Relaxed structures from a DFT study of a Si dangling bond (backed by three Si, a centre of the Pb family) near the interface of SiO2 on Si(001) (model 2)

They can include metastable forms and reference structures, such as a clean host or a free molecule. Learned potentials proposed many of the starting structures, and made any amorphous part.

A periodic cell (H11O168Si334, net moment 1 μB), relaxed in HSE06:
513
Lattice="12.1738 12.1738 0 -12.1738 12.1738 0 0.0833 -0.0539 29.9199" pbc="T T T"
H -0.076 8.158 0.073
H -0.075 20.333 0.072
Si -3.127 6.941 0.234
Si -3.126 19.115 0.232
Si -5.146 10.743 0.547
Si 7.031 10.743 0.551
Si 4.106 5.251 0.687
O -4.339 7.924 0.694
O 7.837 7.924 0.692
Si 4.104 17.424 0.688
Si -11.242 12.576 0.838
Si 0.931 12.575 0.838
O -3.577 5.569 0.958
O -3.577 17.743 0.957
Si -2.121 3.007 1.113
O 3.888 6.798 1.091
Si -1.03 7.746 1.115
Si -2.122 15.18 1.113
O 3.887 18.972 1.091
Si -1.029 19.92 1.114
Si 0.012 4.097 1.24
O -10.13 11.426 1.173
O 2.043 11.425 1.173
H -8.646 13.397 1.168
H 3.528 13.395 1.168
Si -7.26 13.926 1.246
Si 4.914 13.925 1.246
Si 0.011 16.27 1.238
Si -1.264 11.635 1.285
Si 10.911 11.635 1.283
O 2.985 9.097 1.909
O 2.985 21.271 1.909
Si -4.865 8.844 1.961
Si 7.311 8.843 1.961
Si -6.021 12.219 2.227
Si 6.154 12.219 2.229
Si 1.128 2.334 2.308
Si -3.44 4.587 2.259
Si 1.128 14.508 2.308
Si -3.44 16.761 2.258
Si 3.543 7.651 2.437
Si -7.433 15.93 2.383
Si 4.74 15.929 2.384
Si 3.542 19.825 2.437
Si -0.129 6.066 2.486
Si -1.182 9.647 2.487
Si -9.66 10.561 2.475
Si 2.513 10.56 2.475
Si -2.252 13.319 2.501
Si 9.922 13.319 2.5
Si -0.129 18.239 2.484
Si -1.182 21.821 2.486
Si -6.586 8.005 3.527
Si 5.588 8.005 3.527
Si -3.146 9.188 3.637
Si 9.029 9.187 3.636
Si -7.817 11.493 3.626
Si 4.357 11.492 3.627
Si -5.437 16.442 3.553
Si 6.736 16.442 3.553
Si 2.956 3.002 3.687
Si 1.792 6.674 3.717
Si -4.243 12.831 3.651
Si 7.932 12.831 3.651
Si 2.956 15.175 3.686
Si 1.791 18.847 3.716
Si -1.903 5.457 3.843
Si 0.635 10.217 3.844
Si -1.903 17.63 3.842
Si 0.635 22.391 3.843
Si -0.526 1.811 3.887
Si -0.527 13.986 3.887
Si -6.044 6.124 4.907
Si 6.129 6.124 4.907
Si -7.235 9.716 5.032
Si 4.939 9.715 5.032
Si -3.683 10.992 5.031
Si 8.491 10.992 5.031
Si -8.495 13.336 4.981
Si 3.679 13.335 4.981
Si -4.867 14.647 5.002
Si 7.308 14.647 5.002
Si 2.39 4.833 5.057
Si -2.539 7.351 5.058
Si 0.047 12.103 5.137
Si 2.39 17.007 5.056
Si -2.539 19.524 5.057
Si 0.047 24.277 5.137
Si -1.202 3.652 5.171
Si 1.221 8.424 5.181
Si -1.202 15.826 5.17
Si 1.221 20.599 5.18
Si 4.29 5.475 6.312
Si 4.289 17.649 6.311
Si -4.32 6.7 6.415
Si -0.676 7.883 6.441
Si -9.071 9.091 6.411
Si 3.103 9.09 6.412
Si -5.47 10.358 6.416
Si 6.704 10.358 6.416
Si -1.838 11.536 6.411
Si 10.336 11.536 6.411
Si -10.279 12.734 6.421
Si 1.895 12.733 6.421
Si -6.688 14 6.357
Si 5.486 14 6.356
Si -3.063 15.204 6.434
Si 9.112 15.203 6.434
Si -4.32 18.874 6.414
Si -0.675 20.058 6.441
Si 0.618 4.267 6.494
Si 0.618 16.442 6.493
Si 3.68 7.266 7.748
Si -6.08 12.185 7.744
Si 6.095 12.184 7.744
Si -7.292 15.83 7.719
Si 4.882 15.831 7.717
Si 3.68 19.441 7.747
Si 1.253 2.394 7.773
Si -3.672 4.869 7.769
Si -0.032 6.085 7.822
Si -4.896 8.527 7.774
Si 7.278 8.527 7.774
Si -1.237 9.725 7.786
Si -9.692 10.918 7.777
Si 2.482 10.917 7.777
Si -2.435 13.364 7.765
Si 9.74 13.363 7.766
Si 1.252 14.568 7.772
Si -3.674 17.044 7.769
Si -0.032 18.26 7.821
Si -1.236 21.899 7.786
Si -0.587 1.773 9.118
Si 3.069 3.033 9.117
Si 1.833 6.71 9.122
Si -6.711 7.913 9.134
Si 5.463 7.912 9.133
Si -3.066 9.115 9.127
Si 9.108 9.116 9.126
Si 0.621 10.329 9.114
Si -7.883 11.57 9.121
Si 4.291 11.569 9.12
Si -4.253 12.754 9.111
Si 7.922 12.754 9.111
Si -0.588 13.948 9.115
Si 3.069 15.208 9.114
Si -5.487 16.419 9.126
Si 6.687 16.419 9.124
Si 1.833 18.886 9.121
Si 0.622 22.504 9.115
Si -1.853 5.455 9.157
Si -1.855 17.632 9.155
Si -1.226 3.593 10.461
Si 2.442 4.869 10.455
Si -6.074 6.095 10.472
Si 6.1 6.095 10.473
Si -2.446 7.312 10.488
Si 1.227 8.531 10.503
Si -7.305 9.755 10.486
Si 4.87 9.753 10.486
Si -3.648 10.943 10.488
Si 8.528 10.943 10.488
Si 0.021 12.13 10.505
Si -8.506 13.374 10.492
Si 3.668 13.375 10.488
Si -4.886 14.559 10.462
Si 7.289 14.559 10.461
Si -1.229 15.768 10.457
Si 2.443 17.045 10.451
Si -2.447 19.488 10.488
Si 1.227 20.707 10.504
Si 0.022 24.304 10.508
Si 0.604 4.242 11.786
Si 4.274 5.477 11.811
Si -4.263 6.725 11.846
Si -0.627 7.933 11.847
Si -5.482 10.368 11.835
Si 6.695 10.366 11.833
Si -3.055 15.128 11.804
Si 9.119 15.128 11.804
Si 0.602 16.42 11.777
Si 4.275 17.652 11.808
Si -4.263 18.9 11.846
Si -0.628 20.111 11.848
Si -9.13 9.185 11.861
Si 3.045 9.184 11.859
Si -1.809 11.498 11.862
Si 10.365 11.499 11.865
Si -10.314 12.736 11.871
Si 1.859 12.737 11.865
Si -6.688 13.96 11.863
Si 5.486 13.96 11.859
Si 1.25 2.433 13.138
Si -3.67 4.816 13.078
Si -0.05 6.063 13.12
Si 3.69 7.332 13.128
Si 1.247 14.612 13.124
Si -3.671 16.991 13.076
Si -0.051 18.239 13.116
Si 3.69 19.506 13.127
Si -4.824 8.6 13.203
Si 7.352 8.6 13.206
Si -2.463 13.303 13.198
Si 9.71 13.304 13.2
Si -7.269 15.827 13.166
Si 4.905 15.827 13.162
Si -1.19 9.719 13.311
Si -9.742 10.941 13.342
Si 2.432 10.943 13.336
Si -6.143 12.122 13.259
Si 6.032 12.121 13.253
Si -1.189 21.895 13.316
Si -0.576 1.787 14.442
Si -1.9 5.413 14.449
Si 1.804 6.732 14.362
Si -0.577 13.964 14.433
Si -1.901 17.589 14.446
Si 1.802 18.909 14.357
Si 3.085 3.027 14.494
Si -6.655 7.956 14.493
Si 5.519 7.958 14.494
Si 3.081 15.207 14.477
Si -5.427 16.434 14.511
Si 6.745 16.431 14.511
Si -4.302 12.684 14.584
Si 7.87 12.684 14.582
Si -3.04 9.164 14.681
Si 9.135 9.164 14.686
Si -7.909 11.491 14.746
Si 4.266 11.495 14.738
Si 0.604 10.346 14.75
Si 0.605 22.517 14.76
Si 2.549 4.976 15.669
Si 2.545 17.152 15.662
Si -1.201 3.59 15.768
Si -5.815 6.198 15.786
Si -2.774 7.11 15.835
Si -4.774 14.608 15.834
Si 7.399 14.606 15.835
Si -1.204 15.765 15.761
Si -5.813 18.374 15.788
Si -2.77 19.281 15.84
Si 1.163 8.347 15.949
Si 3.662 13.455 15.94
Si -0.021 0.137 16.016
Si -0.022 12.318 15.998
Si -8.51 13.441 15.966
Si 1.162 20.513 15.953
Si -7.311 9.559 16.102
Si 4.861 9.563 16.101
Si -3.684 10.977 16.138
Si 8.485 10.979 16.138
O -4.303 6.652 16.402
O -4.301 18.826 16.405
Si 0.609 4.497 16.924
Si 0.612 16.656 16.92
Si 4.233 6.033 16.993
Si 4.23 18.201 16.99
Si -0.695 7.3 17.088
Si -0.689 19.455 17.098
Si -2.068 12.44 17.224
Si 10.098 12.442 17.224
Si -6.607 14.157 17.182
Si 5.559 14.157 17.174
Si -2.826 14.765 17.167
Si 9.347 14.767 17.167
Si 3.212 8.212 17.267
Si 1.79 13.097 17.324
Si -10.413 13.176 17.307
Si 3.212 20.381 17.264
O -0.065 5.866 17.549
Si -5.424 9.959 17.527
Si 6.746 9.961 17.529
O -0.058 18.021 17.561
O -6.856 15.511 18.045
O 5.315 15.509 18.041
H 2.158 11.975 18.221
O -6.143 13.026 18.241
O 6 13.019 18.235
Si 1.461 3.047 18.501
O -0.848 8.094 18.487
Si 1.463 15.187 18.488
O -0.842 20.244 18.5
O -3.056 3.351 18.629
O -3.054 15.524 18.628
Si 4.282 4.411 18.667
Si 4.275 16.579 18.665
O 2.997 8.492 18.875
O 2.994 20.662 18.872
O 2.903 3.625 19.005
Si -6.147 11.612 19.004
Si 6.013 11.609 19.007
O 2.897 15.789 18.998
O 9.916 10.153 19.145
O -2.257 10.164 19.169
Si -4.887 8.399 19.338
Si 7.29 8.4 19.338
O -3.337 7.852 19.405
Si 10.485 11.647 19.378
Si -1.68 11.657 19.387
O -3.335 20.019 19.407
O -5.915 7.134 19.489
O 6.26 7.139 19.493
Si -1.925 8.64 19.531
Si -1.924 20.808 19.529
O -7.637 11.373 19.6
O 4.53 11.367 19.62
O 0.491 2.997 19.793
O -0.114 11.697 19.846
O 0.493 15.127 19.783
O -0.121 23.854 19.831
O 4.891 4.943 20.065
O 4.883 17.115 20.061
O -5.109 11.7 20.248
O 7.058 11.701 20.243
Si -3.267 15.377 20.231
Si 8.904 15.375 20.23
Si 2.94 8.31 20.484
O 7.898 14.149 20.51
O -4.277 14.155 20.513
Si 2.942 20.485 20.481
Si 5.39 6.364 20.639
H -5.1 9.221 20.55
H 7.084 9.224 20.551
O -2.528 12.249 20.633
O 9.64 12.23 20.631
Si 5.387 18.535 20.634
O -9.854 12.181 20.738
O 2.327 12.19 20.794
O -1.851 2.882 20.925
O 1.448 7.886 20.935
Si -8.526 11.265 20.939
O -1.848 15.061 20.925
O 1.448 20.071 20.938
O -3.922 4.49 20.969
O 4.078 7.258 20.985
O -1.19 8.635 20.956
Si 3.65 11.259 20.965
Si -4.052 12.639 21.018
Si 8.118 12.633 21.015
O -3.918 16.668 20.968
O 4.076 19.431 20.982
O -1.19 20.823 20.956
Si -11.423 12.105 21.139
Si -0.271 2.769 21.186
O -8.925 9.727 21.175
O 3.235 9.724 21.187
Si 0.751 12.11 21.164
Si -0.268 14.939 21.183
O 0.189 1.322 21.726
Si 0.031 7.896 21.716
Si 0.03 20.082 21.717
O -0.453 6.363 21.821
O 0.183 13.499 21.753
O -0.457 18.551 21.823
O -5.856 5.987 21.914
O -5.851 18.165 21.917
O -7.655 11.722 22.21
O 4.538 11.698 22.23
O 0.102 3.842 22.315
O 0.631 10.99 22.291
O 0.117 16.031 22.289
Si -4.822 16.96 22.295
Si 7.348 16.958 22.294
O 0.644 23.173 22.283
H -4.231 12.501 22.464
H 7.94 12.495 22.462
O -5.579 15.593 22.746
O 6.589 15.592 22.746
Si -0.171 5.28 22.969
Si -0.167 17.459 22.961
O 0.123 8.634 23.163
O 0.123 20.822 23.162
O -3.92 5.218 23.57
Si 0.05 10.205 23.557
O -3.916 17.392 23.572
Si 0.054 22.395 23.55
O 1.146 5.772 23.739
O -7.187 13.736 23.73
O 4.986 13.732 23.732
O 1.147 17.949 23.735
O -1.461 10.734 23.807
O 10.717 10.752 23.799
Si -7.571 12.177 23.751
Si 4.606 12.171 23.766
O -1.366 5.307 24.038
O -1.36 17.467 24.031
Si -6.059 14.817 24.084
Si 6.112 14.816 24.085
O -9.011 11.924 24.438
O 3.16 11.918 24.442
Si -2.759 4.797 24.624
O -6.452 11.375 24.578
O 5.723 11.382 24.608
Si -2.754 16.965 24.622
O -2.63 3.186 24.755
O -3.965 10.626 24.785
O 8.214 10.63 24.788
O -4.844 14.041 24.837
O 7.33 14.044 24.837
O -2.629 15.354 24.753
O 0.978 10.491 24.856
O 0.979 22.679 24.852
O 3.228 5.228 25.037
O 5.606 6.348 24.965
O -5.848 8.867 24.967
O 6.332 8.87 24.971
Si -2.449 11.091 25.035
Si 9.73 11.1 25.032
O 3.228 17.406 25.035
O 5.61 18.517 24.968
O -6.709 15.912 25.064
O 5.46 15.909 25.066
Si 1.645 5.403 25.212
O -2.521 12.708 25.225
O 9.655 12.716 25.225
Si 1.644 17.577 25.209
Si -5.451 10.385 25.344
Si 6.731 10.385 25.355
Si 4.739 5.093 25.501
Si -9.786 10.989 25.493
Si 2.386 10.982 25.496
Si -3.343 14.088 25.452
Si 8.831 14.093 25.453
Si 4.737 17.266 25.503
O 0.973 3.981 25.643
O 0.976 16.153 25.638
Si -6.137 7.594 25.895
Si 6.04 7.594 25.895
O -8.871 9.718 25.896
O 3.304 9.714 25.899
O -3.001 5.473 26.078
O -2.993 17.64 26.078
O 1.266 6.623 26.211
O -1.868 10.189 26.241
O 10.317 10.195 26.233
O 1.262 18.794 26.21
O -9.27 14.622 26.578
O 2.904 14.619 26.576
Si 1.375 2.912 26.797
O -4.82 7.242 26.76
O 7.359 7.236 26.753
Si 1.376 15.085 26.794
O 0.443 1.564 26.855
O -7.343 7.901 26.923
O 4.839 7.902 26.928
O -10.04 11.764 26.883
O 2.13 11.759 26.884
O 0.444 13.738 26.854
O 6.659 10.548 26.983
O -5.53 10.557 26.97
O -3.402 14.383 27.036
O 8.769 14.388 27.037
O 4.738 5.144 27.116
O 4.734 17.316 27.118
H -8.556 14.813 27.191
H 3.618 14.81 27.189
Si -3.914 6.021 27.296
Si -8.455 8.996 27.29
Si 3.723 8.995 27.294
Si -3.909 18.191 27.293
O -0.159 8.509 27.513
O -0.163 20.681 27.511
Si 1.083 7.434 27.601
Si -1.051 9.879 27.587
Si 1.08 19.607 27.598
Si -1.049 22.054 27.583
Si -11.275 12.405 27.691
Si 0.896 12.405 27.69
O -4.874 16.974 27.777
O 7.296 16.977 27.778
O 2.419 8.295 27.937
O -0.174 11.211 27.869
O 2.414 20.471 27.933
O -0.168 23.383 27.872
O -6.757 15.082 28.103
O 5.417 15.08 28.104
O 1.156 3.696 28.176
O 1.158 15.871 28.171
Si -6.409 16.671 28.163
Si 5.762 16.67 28.164
O -7.756 10.036 28.328
O 4.422 10.037 28.331
O -6.696 12.458 28.293
O 5.486 12.456 28.293
Si -6.351 10.863 28.361
Si 5.829 10.861 28.367
O -3.044 6.58 28.546
O -2.885 12.328 28.532
O 9.29 12.332 28.531
O -3.041 18.752 28.545
Si -3.306 13.889 28.554
Si 8.868 13.892 28.555
O 0.911 6.283 28.745
O 0.91 18.457 28.744
O -2.17 9.79 28.777
O -2.172 21.967 28.77
Si -6.325 13.837 29.06
Si 5.851 13.836 29.06
O -10.9 12.901 29.188
O 1.271 12.9 29.188
Si 1.301 4.798 29.323
O -4.732 13.975 29.3
O 7.443 13.979 29.303
Si 1.3 16.971 29.321
O -2.322 2.655 29.427
O -2.323 14.826 29.426
Si -2.78 11.09 29.607
Si 9.395 11.092 29.605
O -6.7 17.292 29.615
O 5.472 17.291 29.616
O 2.861 4.743 29.799
O 2.859 16.916 29.8
